Relaxed point defects in Sc2O3 (C2/m)

Each is one defect in a periodic cell, named by the atoms that it adds and removes. Nearby atoms may have rearranged, and its site needn't be the most stable one. Unless it was free, the lattice is the bulk crystal's, which may come from another functional.

Co in place of one Sc atom (CoO45Sc29, charge -3, atomic moments summing to 1.2 μB), loosely relaxed in r2SCAN:
75
Lattice="5.1518 1.5961 7.8576 1.4704 6.3842 -7.8585 -6.6222 7.9803 0.0008" pbc="T T T"
Sc -2.775 11.18 -6.79
Sc 0.802 7.936 -6.441
O -3.838 12.686 -5.763
O 0.232 6.379 -5.356
O 0.515 9.527 -5.2
O -1.967 8.025 -4.868
O -1.781 11.164 -4.929
Sc -4.085 11.292 -4.08
Sc -1.153 6.393 -3.87
Sc -1.081 9.584 -3.821
Sc -1.036 12.753 -3.818
O 3.394 8.031 -2.977
O -3.329 9.632 -2.999
O -3.066 12.622 -2.992
Co 2.571 6.214 -2.941
O 0.673 6.533 -2.788
O 0.932 3.203 -2.722
O 0.944 9.558 -2.692
O -1.277 4.777 -2.232
O -1.337 8.04 -2.187
O -1.203 11.107 -2.209
O -1.198 14.384 -2.239
Sc 0.734 4.886 -1.555
Sc -5.923 9.619 -1.456
Sc 0.703 11.159 -1.462
Sc 0.629 7.988 -1.413
Sc -2.345 6.4 -1.097
Sc 4.228 7.912 -1.098
Sc -2.372 9.591 -1.106
Sc -2.334 12.82 -1.075
O 2.322 4.723 -0.258
O -4.246 6.403 -0.29
O -4.271 9.548 -0.292
O 2.369 11.19 -0.301
O 2.308 8.012 -0.242
O -0.055 3.171 -0.058
O -0.037 12.773 -0.061
O 0.019 6.382 -0.003
O -6.608 7.965 -0.002
O 0.029 9.616 0.028
O -2.327 4.801 0.245
O -2.341 7.988 0.242
O 4.251 6.372 0.324
O 4.249 9.575 0.262
O -2.342 11.159 0.267
Sc 2.287 6.368 1.031
Sc 2.36 3.168 1.07
Sc 2.299 9.592 1.056
Sc -4.297 7.981 1.208
Sc -0.65 4.732 1.393
Sc 5.967 6.426 1.43
Sc -0.669 11.219 1.411
Sc -0.829 7.986 1.578
O 1.292 1.66 2.096
O 1.261 4.732 2.166
O 1.189 7.986 2.194
O 1.263 11.24 2.153
O -0.856 6.284 2.694
O -0.873 9.678 2.717
O -0.978 12.815 2.653
O -2.945 7.975 2.817
O 3.323 3.183 2.967
O 3.176 6.35 2.978
Sc 1.076 3.071 3.789
Sc 1.092 6.344 3.792
Sc 1.083 9.623 3.803
Sc 4.046 4.788 4.025
Sc -2.535 9.578 4.058
O 1.848 4.744 4.87
O 1.827 7.985 4.874
O -0.52 6.385 5.173
O -0.521 9.593 5.185
O 3.917 3.201 5.653
Sc -0.755 7.994 6.411
Sc 2.846 4.767 6.77

Co in place of one Sc atom (CoO45Sc29, charge +1, atomic moments summing to 1 μB), loosely relaxed in r2SCAN:
75
Lattice="5.1518 1.5961 7.8576 1.4704 6.3842 -7.8585 -6.6222 7.9803 0.0008" pbc="T T T"
Sc -2.836 11.184 -6.804
Sc 0.781 7.989 -6.406
O -3.892 12.751 -5.67
O 0.537 6.375 -5.171
O 0.521 9.595 -5.165
O -1.894 7.952 -4.877
O -1.813 11.186 -4.91
Sc 2.542 6.388 -4.016
Sc -4.074 11.164 -4.038
Sc -1.071 6.378 -3.811
Sc -1.101 9.58 -3.813
Sc -1.111 12.805 -3.838
O 3.339 7.994 -2.968
O -3.281 9.575 -2.971
O -3.29 12.754 -2.969
O 0.939 3.192 -2.69
O 0.928 6.383 -2.659
O 0.922 9.57 -2.668
O -1.255 4.803 -2.183
O -1.273 7.974 -2.158
O -1.253 11.147 -2.176
O -1.242 14.357 -2.198
Sc 0.693 4.752 -1.459
Sc 0.696 11.216 -1.491
Sc 0.69 7.976 -1.417
Sc -5.939 9.568 -1.439
Sc 4.315 7.983 -1.06
Sc -2.335 12.761 -1.075
Sc -2.302 6.396 -1.045
Sc -2.313 9.563 -1.048
O 2.342 4.786 -0.272
O -4.233 6.446 -0.279
O 2.372 7.98 -0.269
O -4.236 9.514 -0.27
O 2.332 11.169 -0.281
O 0.032 3.199 0.01
O 6.582 7.977 -0.046
O 0.043 12.767 -0.022
O -0.005 6.478 0.072
O -0.001 9.458 0.09
O -2.356 4.788 0.269
O 4.27 6.366 0.278
O 4.268 9.597 0.281
O -2.35 11.167 0.27
O -2.21 7.979 0.457
Sc 2.316 3.179 1.064
Sc 2.334 6.374 1.055
Sc -4.236 7.98 1.14
Sc 2.333 9.586 1.061
Co -0.556 7.974 1.342
Sc 5.947 6.367 1.431
Sc -0.724 4.835 1.472
Sc -0.722 11.105 1.474
O 1.153 7.982 2.15
O 1.251 1.607 2.196
O 1.22 4.807 2.213
O 1.23 11.159 2.209
O -0.97 6.606 2.544
O -0.961 9.361 2.565
O -0.948 12.743 2.677
O 3.332 3.184 2.942
O 3.251 6.41 2.975
O -3.429 7.982 3.039
Sc 1.059 3.193 3.833
Sc 1.104 6.398 3.81
Sc 1.096 9.571 3.823
Sc 4.058 4.78 4.025
Sc -2.576 9.555 4.027
O 1.843 4.796 4.883
O 1.84 7.981 4.895
O -0.565 6.377 5.09
O -0.565 9.608 5.104
O 3.895 3.216 5.655
Sc -0.763 8.003 6.382
Sc 2.807 4.79 6.775

Co in place of one Sc atom (CoO45Sc29, charge +3, atomic moments summing to 2.8 μB), loosely relaxed in r2SCAN:
75
Lattice="5.1518 1.5961 7.8576 1.4704 6.3842 -7.8585 -6.6222 7.9803 0.0008" pbc="T T T"
Sc -2.823 11.188 -6.811
Sc 0.793 7.973 -6.407
O -3.88 12.747 -5.665
O 0.555 6.366 -5.166
O 0.535 9.58 -5.167
O -1.88 7.943 -4.854
O -1.802 11.176 -4.91
Sc -4.077 11.154 -4.056
Sc 2.506 6.383 -4.022
Sc -1.027 6.378 -3.786
Sc -1.068 9.58 -3.797
Sc -1.197 12.786 -3.786
O 3.345 7.979 -2.973
O -3.248 9.601 -2.954
O -3.273 12.755 -2.977
O 0.951 3.18 -2.706
O 0.93 9.567 -2.669
O 0.939 6.376 -2.641
O -1.236 4.792 -2.173
O -1.213 11.161 -2.161
O -1.254 14.363 -2.178
O -1.255 7.979 -2.15
Sc 0.776 11.269 -1.587
Sc 0.713 4.722 -1.472
Sc -5.932 9.548 -1.47
Sc 0.705 7.984 -1.409
Sc -2.303 9.575 -1.055
Sc -2.296 6.391 -1.044
Sc 4.307 7.978 -1.026
Sc -2.333 12.768 -1.044
O -4.251 6.428 -0.298
O -4.243 9.522 -0.285
O 2.317 11.156 -0.258
O 2.333 4.795 -0.247
O 2.372 7.977 -0.243
O 0.031 3.215 0.022
O 0.043 12.741 -0.038
O -0.021 6.551 0.127
O -0.016 9.385 0.138
O -2.356 4.79 0.272
O 4.274 6.366 0.301
O 4.276 9.59 0.299
O -2.355 11.161 0.284
O -2.243 7.982 0.419
Sc 2.317 3.168 1.062
Sc 2.337 6.378 1.078
Sc -4.294 7.975 1.102
Sc 2.343 9.577 1.078
Sc -0.716 4.767 1.448
Sc 5.964 6.379 1.423
Co -0.627 7.987 1.377
Sc -0.666 11.188 1.387
O 1.259 1.595 2.197
O 1.118 7.983 2.201
O 1.211 11.112 2.248
O 1.183 4.858 2.257
O -1.124 6.677 2.426
O -1.112 9.297 2.43
O -0.943 12.738 2.655
O 3.296 3.198 2.963
O 3.259 6.411 3.004
O -3.404 7.989 3.013
Sc 1.056 3.198 3.825
Sc 1.224 6.392 3.859
Sc 1.225 9.589 3.879
Sc 4.093 4.778 4.03
Sc -2.67 9.582 4.079
O 1.81 4.786 4.942
O 1.875 7.985 4.94
O -0.585 6.42 4.96
O -0.584 9.609 4.988
O 3.896 3.21 5.665
Sc -0.758 8.022 6.324
Sc 2.816 4.777 6.794
O -1.477 9.565 7.794

Co in place of one Sc atom (CoO45Sc29, charge -1, atomic moments summing to 2.9 μB), loosely relaxed in r2SCAN:
75
Lattice="5.1518 1.5961 7.8576 1.4704 6.3842 -7.8585 -6.6222 7.9803 0.0008" pbc="T T T"
Sc -2.801 11.244 -6.784
Sc 0.787 7.983 -6.425
O -3.916 12.744 -5.642
O 0.521 6.387 -5.198
O 0.506 9.582 -5.184
O -1.875 7.985 -4.881
O -1.863 11.172 -4.876
Sc 2.615 6.389 -4.118
Sc -4.068 11.186 -4.048
Sc -1.079 6.39 -3.826
Sc -1.086 9.58 -3.821
Sc -1.076 12.769 -3.831
O 3.358 7.978 -2.969
O -3.303 9.572 -2.972
O -3.303 12.766 -2.961
O 0.94 3.185 -2.691
O 0.964 6.391 -2.717
O 0.955 9.583 -2.689
O -1.239 4.808 -2.198
O -1.237 7.983 -2.202
O -1.248 11.161 -2.194
O -1.257 14.334 -2.203
Sc 0.716 4.798 -1.473
Sc 0.722 7.975 -1.463
Sc -5.939 9.569 -1.441
Sc 0.696 11.178 -1.442
Sc -2.362 6.403 -1.075
Sc -2.376 9.558 -1.075
Sc -2.344 12.748 -1.083
Sc 4.338 7.981 -1.044
O 2.352 4.735 -0.268
O -4.28 6.433 -0.27
O 2.378 7.976 -0.28
O -4.292 9.527 -0.259
O 2.363 11.222 -0.275
O 6.444 7.979 -0.09
O -0.025 3.186 -0.016
O 0.082 6.379 0.013
O 0.09 9.583 0.027
O 0.007 12.774 -0.001
O -2.297 7.982 0.247
O -2.334 4.825 0.277
O 4.251 6.341 0.281
O 4.248 9.611 0.285
O -2.334 11.139 0.269
Sc 2.359 3.119 1.084
Sc 2.32 6.368 1.056
Co -4.217 7.972 1.104
Sc 2.31 9.592 1.05
Sc -0.663 4.785 1.437
Sc 5.942 6.389 1.429
Sc -0.681 7.979 1.441
Sc -0.677 11.176 1.447
O 1.229 1.644 2.232
O 1.268 4.77 2.203
O 1.262 7.978 2.2
O 1.257 11.19 2.2
O -0.926 6.376 2.681
O -0.928 9.577 2.68
O -0.95 12.773 2.678
O 3.316 3.197 2.97
O 3.283 6.387 2.977
O -3.323 7.979 2.99
Sc 1.098 3.183 3.824
Sc 1.094 6.384 3.813
Sc 1.083 9.58 3.802
Sc 4.072 4.789 4.042
Sc -2.558 9.575 4.032
O 1.87 4.798 4.888
O 1.855 7.989 4.88
O -0.525 6.391 5.171
O -0.542 9.575 5.16
O 3.894 3.215 5.655
Sc -0.78 7.991 6.418
Sc 2.83 4.808 6.792

Ni in place of one Sc atom (NiO45Sc29, charge -1, atomic moments summing to 1.9 μB), loosely relaxed in r2SCAN:
75
Lattice="5.1518 1.5961 7.8576 1.4704 6.3842 -7.8585 -6.6222 7.9803 0.0008" pbc="T T T"
Sc -2.814 11.18 -6.775
Sc 0.784 7.966 -6.414
O -3.899 12.745 -5.66
O 0.257 6.386 -5.336
O 0.501 9.568 -5.186
O -1.944 8.011 -4.858
O -1.851 11.177 -4.885
Sc -4.071 11.241 -4.038
Sc -1.106 6.383 -3.854
Ni 2.831 6.383 -3.909
Sc -1.099 9.577 -3.818
Sc -1.069 12.76 -3.802
O -3.314 9.596 -2.962
O 3.399 8.005 -2.934
O -3.215 12.743 -2.94
O 0.976 6.385 -2.798
O 0.943 3.205 -2.699
O 0.942 9.564 -2.698
O -1.253 4.807 -2.211
O -1.26 7.969 -2.194
O -1.242 11.137 -2.196
O -1.228 14.368 -2.185
Sc 0.713 4.828 -1.508
Sc 0.718 7.938 -1.512
Sc -5.924 9.601 -1.444
Sc 0.688 11.153 -1.444
Sc -2.347 6.39 -1.077
Sc 4.307 7.981 -1.055
Sc -2.352 9.568 -1.073
Sc -2.307 12.762 -1.063
O 2.354 4.779 -0.293
O -4.276 6.393 -0.255
O 2.355 7.977 -0.289
O -4.276 9.564 -0.263
O 2.354 11.189 -0.28
O 0.002 0.003 0
O -0.007 3.202 -0.023
O 0.022 6.386 -0.033
O 0.029 9.577 0.007
O -0.026 12.755 -0.026
O -2.352 4.8 0.27
O 4.261 6.369 0.276
O -2.362 7.978 0.289
O 4.255 9.6 0.268
O -2.357 11.156 0.276
Sc 2.325 3.188 1.069
Sc 2.325 6.377 1.058
Sc -4.327 7.982 1.15
Sc 2.312 9.579 1.059
Sc -0.678 4.77 1.425
Sc 5.942 6.402 1.444
Sc -0.674 7.984 1.423
Sc -0.692 11.182 1.448
O 1.25 1.623 2.194
O 1.25 4.767 2.178
O 1.258 7.976 2.18
O 1.242 11.2 2.188
O -0.934 6.379 2.665
O -0.937 9.571 2.68
O -0.969 12.783 2.675
O 3.301 3.185 2.969
O 3.212 6.356 2.995
O -3.331 7.981 3.001
Sc 1.083 3.122 3.818
Sc 1.082 6.362 3.808
Sc 1.081 9.598 3.812
Sc 4.048 4.788 4.034
Sc -2.544 9.586 4.067
O 1.853 4.765 4.883
O 1.808 7.981 4.899
O -0.543 6.368 5.164
O -0.542 9.592 5.173
O 3.913 3.213 5.666
Sc -0.757 7.979 6.401
Sc 2.823 4.797 6.778

Ni in place of one Sc atom (NiO45Sc29, charge +1), loosely relaxed in r2SCAN:
75
Lattice="5.1518 1.5961 7.8576 1.4704 6.3842 -7.8585 -6.6222 7.9803 0.0008" pbc="T T T"
O 1.477 6.39 -7.842
Sc -2.777 11.146 -6.771
Sc 0.745 7.952 -6.394
O -3.966 12.932 -5.469
O 0.135 6.381 -5.38
O 0.512 9.575 -5.179
O -1.971 8.04 -4.863
O -1.865 11.199 -4.889
Ni 2.925 6.383 -4.042
Sc -4.094 11.227 -4.032
Sc -1.178 6.377 -3.892
Sc -1.112 9.578 -3.823
Sc -1.015 12.737 -3.783
O 3.404 7.867 -2.994
O -3.201 12.882 -2.998
O 1.162 6.375 -2.916
O -3.3 9.609 -2.94
O 0.969 3.194 -2.678
O 0.958 9.574 -2.693
O -1.223 4.817 -2.237
O -1.222 7.943 -2.215
O -1.263 11.186 -2.213
O -1.198 14.375 -2.17
Sc 0.758 7.923 -1.563
Sc 0.737 4.834 -1.539
Sc -5.937 9.603 -1.415
Sc 0.678 11.151 -1.425
Sc -2.331 6.391 -1.087
Sc -2.34 9.571 -1.058
Sc 4.331 7.965 -1.023
Sc -2.272 12.796 -1.039
O 2.373 4.786 -0.317
O 2.367 7.989 -0.315
O 2.348 11.194 -0.27
O -4.291 6.372 -0.192
O -4.291 9.578 -0.204
O 0.061 6.386 -0.074
O 0.038 3.184 0.008
O 0.015 9.587 -0.009
O -0.03 12.777 -0.001
O -2.341 4.787 0.242
O 4.256 6.377 0.291
O -2.368 7.973 0.292
O 4.257 9.608 0.259
O -2.351 11.172 0.265
Sc 2.347 3.239 1.045
Sc 2.303 6.389 1.041
Sc -4.344 7.979 1.097
Sc 2.312 9.575 1.054
Sc -0.677 4.761 1.413
Sc -0.635 7.987 1.375
Sc 5.919 6.41 1.463
Sc -0.701 11.181 1.463
O 1.236 4.747 2.176
O 1.27 7.983 2.169
O 1.225 11.227 2.21
O 1.166 1.4 2.4
O -0.954 6.401 2.64
O -0.961 9.541 2.671
O -0.969 12.783 2.693
O 3.269 3.154 2.956
O 3.167 6.33 2.987
O -3.432 7.982 3.051
Sc 1.054 3.13 3.802
Sc 1.069 6.361 3.803
Sc 1.074 9.605 3.823
Sc 4.02 4.786 4.015
Sc -2.494 9.608 4.094
O 1.849 4.748 4.878
O 1.796 7.979 4.91
O -0.542 6.357 5.165
O -0.53 9.607 5.186
O 3.886 3.176 5.648
Sc -0.738 7.975 6.402
Sc 2.806 4.788 6.76

Ni in place of one Sc atom (NiO45Sc29, charge +3), loosely relaxed in r2SCAN:
75
Lattice="5.1518 1.5961 7.8576 1.4704 6.3842 -7.8585 -6.6222 7.9803 0.0008" pbc="T T T"
O 1.486 6.392 -7.787
Sc -2.773 11.138 -6.761
Sc 0.806 7.985 -6.422
O -3.886 12.936 -5.536
O 0.542 9.511 -5.146
O 0.425 6.383 -4.921
O -1.958 8.02 -4.901
O -1.784 11.184 -4.915
Ni 3.023 6.39 -4.207
Sc -4.109 11.262 -3.999
Sc -1.451 6.377 -3.839
Sc -1.109 9.558 -3.826
Sc -1.031 12.736 -3.764
O 1.217 6.408 -3.668
O 3.407 7.825 -3.053
O -3.208 12.934 -3.054
O -3.315 9.618 -2.962
O 0.942 9.583 -2.665
O 0.951 3.209 -2.635
O -1.231 4.847 -2.253
O -1.234 7.911 -2.256
O -1.288 11.204 -2.194
O -1.21 14.373 -2.134
Sc 0.628 8.07 -1.393
Sc -5.93 9.565 -1.439
Sc 0.669 11.18 -1.425
Sc 0.592 4.671 -1.31
Sc -2.376 9.61 -1.076
Sc -2.332 6.381 -1.043
Sc 4.318 7.948 -1.036
Sc -2.304 12.819 -1.042
O 2.358 7.966 -0.356
O 2.361 4.792 -0.327
O 2.341 11.168 -0.267
O -4.268 6.362 -0.22
O -4.289 9.613 -0.232
O 0.019 6.384 -0.083
O -0.014 3.176 0.023
O 0.015 9.541 -0.035
O 0.001 12.814 0.058
O -2.333 4.758 0.24
O -2.351 7.995 0.259
O 4.272 9.551 0.322
O -2.332 11.194 0.271
O 4.269 6.404 0.357
Sc 2.272 6.385 1.034
Sc -4.296 7.987 1.035
Sc 2.396 3.23 1.097
Sc 2.303 9.562 1.055
Sc -0.688 7.992 1.447
Sc -0.637 14.339 1.428
Sc -0.768 4.762 1.534
Sc -0.708 11.208 1.496
O 1.206 4.735 2.174
O 1.252 7.979 2.154
O 1.23 11.224 2.209
O 1.26 1.437 2.31
O -0.937 6.409 2.687
O -0.937 9.572 2.688
O -0.924 12.818 2.723
O 3.322 3.185 2.967
O 3.176 6.338 2.955
O -3.316 7.986 2.999
Sc 1.059 3.11 3.838
Sc 1.029 6.328 3.796
Sc 1.028 9.634 3.798
Sc 4.039 4.813 4.03
Sc -2.501 9.616 4.096
O 1.849 4.747 4.879
O 1.764 7.978 4.889
O -0.551 6.358 5.18
O -0.545 9.595 5.184
O 3.871 3.165 5.678
Sc -0.729 7.967 6.396
Sc 2.767 4.746 6.773

Ni in place of one Sc atom (NiO45Sc29, charge -3), loosely relaxed in r2SCAN:
75
Lattice="5.1518 1.5961 7.8576 1.4704 6.3842 -7.8585 -6.6222 7.9803 0.0008" pbc="T T T"
Sc -2.75 11.182 -6.757
Sc 0.818 7.939 -6.432
O -3.831 12.691 -5.764
O 0.22 6.383 -5.369
O 0.535 9.521 -5.183
O -1.965 8.037 -4.866
O -1.743 11.175 -4.919
Sc -4.092 11.371 -4.031
Sc -1.158 6.397 -3.875
Sc -1.065 9.585 -3.817
Sc -1.005 12.764 -3.802
Ni 2.412 6.058 -2.977
O 3.458 7.969 -2.953
O -3.335 9.668 -2.991
O -2.97 12.684 -2.983
O 0.642 6.569 -2.784
O 0.918 3.182 -2.712
O 0.972 9.546 -2.678
O -1.287 4.774 -2.232
O -1.349 8.057 -2.181
O -1.18 11.09 -2.193
O -1.176 14.387 -2.2
Sc 0.714 4.881 -1.554
Sc 0.732 11.156 -1.459
Sc 0.611 7.998 -1.394
Sc -5.914 9.614 -1.447
Sc -2.339 6.402 -1.091
Sc 4.284 7.959 -1.077
Sc -2.377 9.592 -1.109
Sc -2.276 12.783 -1.06
O 2.356 4.74 -0.294
O -4.232 6.407 -0.271
O 2.338 7.992 -0.283
O -4.265 9.542 -0.277
O 2.384 11.201 -0.287
O -0.046 12.769 -0.064
O -0.026 3.176 -0.041
O 0.03 6.382 0.002
O 0.067 9.618 0.045
O -0.003 15.948 -0.011
O -2.324 7.994 0.246
O -2.309 4.806 0.254
O 4.256 6.373 0.29
O 4.255 9.588 0.275
O -2.329 11.152 0.281
Sc 2.292 6.365 1.025
Sc 2.358 3.18 1.065
Sc 2.293 9.585 1.051
Sc -4.272 7.98 1.228
Sc -0.639 4.729 1.414
Sc 5.972 6.428 1.435
Sc -0.646 11.222 1.423
Sc -0.821 7.991 1.593
O 1.311 1.653 2.104
O 1.283 4.732 2.152
O 1.21 7.989 2.182
O 1.28 11.253 2.164
O -0.819 6.287 2.707
O -0.853 9.686 2.729
O -0.98 12.818 2.652
O -2.898 7.973 2.812
O 3.317 3.171 2.98
O 3.182 6.345 2.976
Sc 1.12 3.016 3.823
Sc 1.11 6.335 3.793
Sc 1.095 9.649 3.81
Sc 4.053 4.783 4.028
Sc -2.54 9.567 4.076
O 1.853 4.729 4.874
O 1.831 7.991 4.875
O -0.5 6.384 5.183
O -0.51 9.591 5.193
O 3.924 3.213 5.675
Sc -0.728 7.994 6.416
Sc 2.851 4.78 6.774

Ni in place of one Sc atom (NiO45Sc29, charge -2, atomic moments summing to 1 μB), relaxed in r2SCAN:
75
Lattice="5.1518 1.5961 7.8576 1.4704 6.3842 -7.8585 -6.6222 7.9803 0.0008" pbc="T T T"
Sc -2.784 11.229 -6.781
Sc 0.799 7.998 -6.424
O -3.911 12.713 -5.616
O 0.539 6.391 -5.211
O 0.457 9.609 -5.197
O -1.875 7.971 -4.895
O -1.879 11.163 -4.843
Sc 2.644 6.428 -4.164
Sc -4.068 11.191 -4.047
Sc -1.065 6.39 -3.831
Sc -1.104 9.571 -3.815
Sc -1.074 12.765 -3.812
O 3.357 7.999 -2.955
O -3.284 9.558 -3.007
O -3.317 12.768 -2.95
O 0.921 3.175 -2.704
O 0.971 6.397 -2.726
O 0.944 9.595 -2.687
O -1.225 4.816 -2.205
O -1.228 7.971 -2.226
O -1.26 11.166 -2.184
O -1.267 14.334 -2.167
Sc 0.737 4.793 -1.491
Sc 0.718 7.973 -1.471
Sc -5.943 9.557 -1.418
Sc 0.684 11.187 -1.428
Sc -2.352 6.397 -1.09
Sc -2.413 9.57 -1.075
Sc -2.346 12.756 -1.071
Sc 4.334 7.974 -1.036
O -4.287 9.672 -0.368
O 2.347 4.743 -0.253
O -4.276 6.369 -0.341
O 2.371 7.964 -0.277
O 2.366 11.205 -0.293
O 6.412 7.982 -0.11
O -0.041 3.191 -0.018
O 0.066 6.381 -0.004
O 0.104 9.584 0.028
O -0.004 12.769 -0.004
O -2.28 7.995 0.216
O -2.32 4.804 0.26
O 4.251 6.342 0.304
O 4.243 9.605 0.289
O -2.323 11.148 0.283
Sc 2.305 9.59 1.041
Sc 2.35 3.081 1.082
Sc 2.325 6.358 1.068
Ni -3.841 7.402 1.302
Sc -0.663 4.79 1.427
Sc 5.97 6.404 1.41
Sc -0.674 7.985 1.418
Sc -0.681 11.184 1.455
O 1.257 4.788 2.216
O 1.259 7.975 2.192
O 1.258 11.177 2.194
O 1.177 1.756 2.302
O -0.932 6.389 2.673
O -0.935 9.569 2.673
O -0.948 12.787 2.666
O 3.341 3.202 2.977
O 3.284 6.394 2.977
O -3.331 7.998 3.086
Sc 1.086 3.205 3.834
Sc 1.086 6.39 3.811
Sc 1.084 9.579 3.793
Sc 4.077 4.8 4.039
Sc -2.549 9.594 4.059
O 1.882 4.825 4.89
O 1.863 7.99 4.862
O -0.534 6.388 5.168
O -0.542 9.578 5.154
O 3.884 3.221 5.655
Sc -0.782 8 6.42
Sc 2.839 4.798 6.792

Ni in place of one Sc atom (NiO45Sc29, atomic moments summing to 1 μB), loosely relaxed in r2SCAN:
75
Lattice="5.1518 1.5961 7.8576 1.4704 6.3842 -7.8585 -6.6222 7.9803 0.0008" pbc="T T T"
Sc -2.842 11.183 -6.791
Sc 0.771 7.989 -6.413
O -3.899 12.767 -5.661
O 0.508 6.38 -5.178
O 0.506 9.589 -5.174
O -1.911 7.957 -4.884
O -1.839 11.189 -4.898
Sc 2.54 6.393 -4.019
Sc -4.08 11.17 -4.026
Sc -1.102 6.378 -3.82
Sc -1.115 9.579 -3.817
Sc -1.072 12.797 -3.834
O 3.322 7.992 -2.956
O -3.289 9.578 -2.968
O -3.308 12.764 -2.962
O 0.931 3.188 -2.684
O 0.918 6.389 -2.68
O 0.909 9.561 -2.677
O -1.273 4.789 -2.199
O -1.287 7.971 -2.164
O -1.267 11.158 -2.183
O -1.251 14.359 -2.189
Sc 0.676 11.178 -1.457
Sc 0.677 4.782 -1.448
Sc 0.663 7.969 -1.408
Sc -5.944 9.579 -1.423
Sc 4.303 7.98 -1.057
Sc -2.34 12.762 -1.077
Sc -2.302 6.392 -1.038
Sc -2.306 9.563 -1.031
O 2.345 4.771 -0.28
O -4.233 6.447 -0.261
O 2.348 7.978 -0.262
O -4.236 9.51 -0.258
O 2.333 11.179 -0.28
O 0.033 3.178 0.008
O 0.011 6.369 -0.008
O 6.548 7.98 -0.038
O 0.005 9.546 0.028
O 0.03 12.785 -0.006
O -2.363 4.78 0.27
O 4.25 6.367 0.281
O 4.248 9.595 0.279
O -2.357 11.171 0.28
O -2.206 7.976 0.443
Sc 2.307 3.18 1.07
Sc 2.305 6.363 1.051
Sc 2.306 9.59 1.061
Sc -4.211 7.979 1.153
Sc 5.934 6.376 1.433
Ni -0.568 7.992 1.379
Sc -0.719 4.844 1.468
Sc -0.717 11.115 1.48
O 1.243 1.594 2.2
O 1.227 4.788 2.2
O 1.135 7.986 2.156
O 1.238 11.183 2.204
O -0.944 6.507 2.625
O -0.943 9.499 2.667
O -0.965 12.763 2.679
O 3.297 3.187 2.959
O 3.229 6.408 2.967
O -3.399 7.988 3.048
Sc 1.053 3.188 3.831
Sc 1.051 6.399 3.805
Sc 1.049 9.576 3.824
Sc 4.047 4.787 4.025
Sc -2.543 9.571 4.036
O 1.824 4.79 4.883
O 1.827 7.979 4.889
O -0.56 6.377 5.151
O -0.55 9.593 5.174
O 3.889 3.213 5.655
Sc -0.776 7.99 6.419
Sc 2.794 4.788 6.77

Ni in place of one Sc atom (NiO45Sc29, charge +2, atomic moments summing to 0.9 μB), loosely relaxed in r2SCAN:
75
Lattice="5.1518 1.5961 7.8576 1.4704 6.3842 -7.8585 -6.6222 7.9803 0.0008" pbc="T T T"
Sc -2.844 11.177 -6.8
Sc 0.765 7.989 -6.404
O -3.892 12.769 -5.657
O 0.515 6.372 -5.164
O 0.509 9.594 -5.155
O -1.911 7.949 -4.872
O -1.807 11.194 -4.901
Sc 2.464 6.38 -4.029
Sc -4.082 11.148 -4.044
Sc -1.095 6.379 -3.801
Sc -1.113 9.567 -3.798
Sc -1.089 12.781 -3.801
O 3.341 7.961 -2.993
O -3.282 9.578 -2.971
O -3.278 12.777 -2.992
O 0.948 3.209 -2.68
O 0.926 9.556 -2.66
O 0.918 6.381 -2.643
O -1.27 4.806 -2.18
O -1.288 7.972 -2.15
O -1.253 11.151 -2.172
O -1.245 14.364 -2.199
Sc 0.705 11.219 -1.492
Sc 0.67 4.747 -1.435
Sc 0.675 7.982 -1.396
Sc -5.946 9.576 -1.433
Sc -2.325 12.766 -1.052
Sc -2.321 6.398 -1.037
Sc 4.321 7.98 -1.037
Sc -2.319 9.564 -1.036
O 2.336 4.793 -0.275
O -4.25 6.44 -0.273
O 2.37 7.978 -0.276
O -4.246 9.52 -0.267
O 2.32 11.164 -0.271
O 0.023 3.203 0.022
O 6.572 7.979 -0.045
O 0.026 12.763 -0.019
O -0.023 6.505 0.106
O -0.016 9.443 0.11
O -2.369 4.787 0.269
O 4.266 6.369 0.292
O 4.259 9.596 0.287
O -2.362 11.17 0.278
O -2.223 7.98 0.463
Sc 2.307 3.187 1.065
Sc 2.326 6.379 1.061
Sc -4.266 7.98 1.109
Sc 2.322 9.579 1.065
Ni -0.56 7.981 1.349
Sc 5.943 6.364 1.435
Sc -0.749 4.835 1.483
Sc -0.722 11.113 1.464
O 1.243 1.585 2.206
O 1.205 4.799 2.216
O 1.142 7.978 2.15
O 1.221 11.164 2.211
O -0.978 6.621 2.553
O -0.964 9.343 2.559
O -0.956 12.739 2.684
O 3.328 3.177 2.952
O 3.23 6.412 2.984
O -3.37 7.993 3.022
Sc 1.046 3.205 3.823
Sc 1.094 6.4 3.812
Sc 1.097 9.568 3.826
Sc 4.05 4.796 4.032
Sc -2.552 9.588 4.059
O 1.821 4.792 4.891
O 1.814 7.982 4.905
O -0.578 6.377 5.092
O -0.573 9.621 5.101
O 3.887 3.217 5.656
Sc -0.765 8.007 6.379
Sc 2.79 4.789 6.779
